Relaxed crystal structures

SrCaSiO4 (P21/c), relaxed in r2SCAN:
{"group": "P2_1/n", "cell": {"a": 5.569, "b": 6.943, "c": 9.384, "beta": 92.41}, "sites": [["Sr", "4e", 0.2608, 0.343, 0.5788], ["Ca", "4e", 0.2688, 0.9974, 0.3002], ["Si", "4e", 0.2425, 0.7801, 0.5815], ["O", "4e", 0.2728, 0.008, 0.5595], ["O", "4e", 0.0102, 0.7314, 0.676], ["O", "4e", 0.4856, 0.6887, 0.6585], ["O", "4e", 0.2086, 0.6714, 0.4263]]}

Cs2SrCaBr6 (P21/c), relaxed in r2SCAN:
{"group": "P2_1/n", "cell": {"a": 8.124, "b": 8.246, "c": 11.644, "beta": 89.9}, "sites": [["Ca", "2a", 0, 0, 0], ["Sr", "2d", 0, 0, 0.5], ["Cs", "4e", 0.5103, 0.9573, 0.2503], ["Br", "4e", 0.0554, 0.0067, 0.2441], ["Br", "4e", 0.7154, 0.2045, 0.0288], ["Br", "4e", 0.2033, 0.2839, 0.971]]}

Cs2SrCaI6 (P21/c), relaxed in r2SCAN:
{"group": "P2_1/n", "cell": {"a": 8.613, "b": 8.971, "c": 12.501, "beta": 89.88}, "sites": [["Ca", "2a", 0, 0, 0], ["Sr", "2d", 0, 0, 0.5], ["Cs", "4e", 0.5216, 0.9329, 0.2507], ["I", "4e", 0.0734, 0.0077, 0.2445], ["I", "4e", 0.7031, 0.1956, 0.0369], ["I", "4e", 0.1925, 0.2933, 0.9629]]}

SrCaSiO4 (P21/c), relaxed in r2SCAN:
{"group": "P2_1/n", "cell": {"a": 5.624, "b": 6.865, "c": 9.667, "beta": 94.05}, "sites": [["Ca", "4e", 0.2715, 0.3418, 0.5717], ["Sr", "4e", 0.2777, 0.997, 0.3001], ["Si", "4e", 0.2356, 0.7822, 0.5824], ["O", "4e", 0.2793, 0.0126, 0.5616], ["O", "4e", 0.0447, 0.7487, 0.6994], ["O", "4e", 0.4898, 0.6701, 0.6256], ["O", "4e", 0.1434, 0.6756, 0.435]]}

SrCaSiO4 (Pnma), relaxed in r2SCAN:
{"group": "Pbnm", "cell": {"a": 5.23, "b": 11.225, "c": 7.001}, "sites": [["Sr", "4a", 0, 0, 0], ["Ca", "4c", 0.9997, 0.2833, 0.25], ["Si", "4c", 0.4387, 0.107, 0.25], ["O", "4c", 0.7499, 0.1057, 0.25], ["O", "4c", 0.3256, 0.9692, 0.25], ["O", "8d", 0.3114, 0.1724, 0.0621]]}

Sr2CaAlO4F (Ima2), relaxed in HSEsol:
{"group": "Ima2", "cell": {"a": 10.912, "b": 6.554, "c": 6.549}, "sites": [["Sr", "4a", 0, 0, 0], ["Sr", "4b", 0.25, 0.3364, 0.8436], ["Ca", "4b", 0.25, 0.6718, 0.1815], ["Al", "4a", 0, 0, 0.5062], ["F", "4b", 0.25, 0.9887, 1.0064], ["O", "8c", 0.8946, 0.6372, 0.1539], ["O", "8c", 0.8964, 0.3499, 0.8629]]}

Sr2CaAlO4F (P4/mbm), relaxed in HSEsol:
{"group": "P4/mbm", "cell": {"a": 6.543, "c": 10.917}, "sites": [["Sr", "4e", 0, 0, 0.2424], ["Sr", "4h", 0.3335, 0.8335, 0.5], ["Ca", "4g", 0.1685, 0.6685, 0], ["Al", "4f", 0, 0.5, 0.2436], ["F", "2a", 0, 0, 0], ["F", "2b", 0, 0, 0.5], ["O", "8k", 0.1453, 0.6453, 0.3475], ["O", "8k", 0.3558, 0.8558, 0.1384]]}
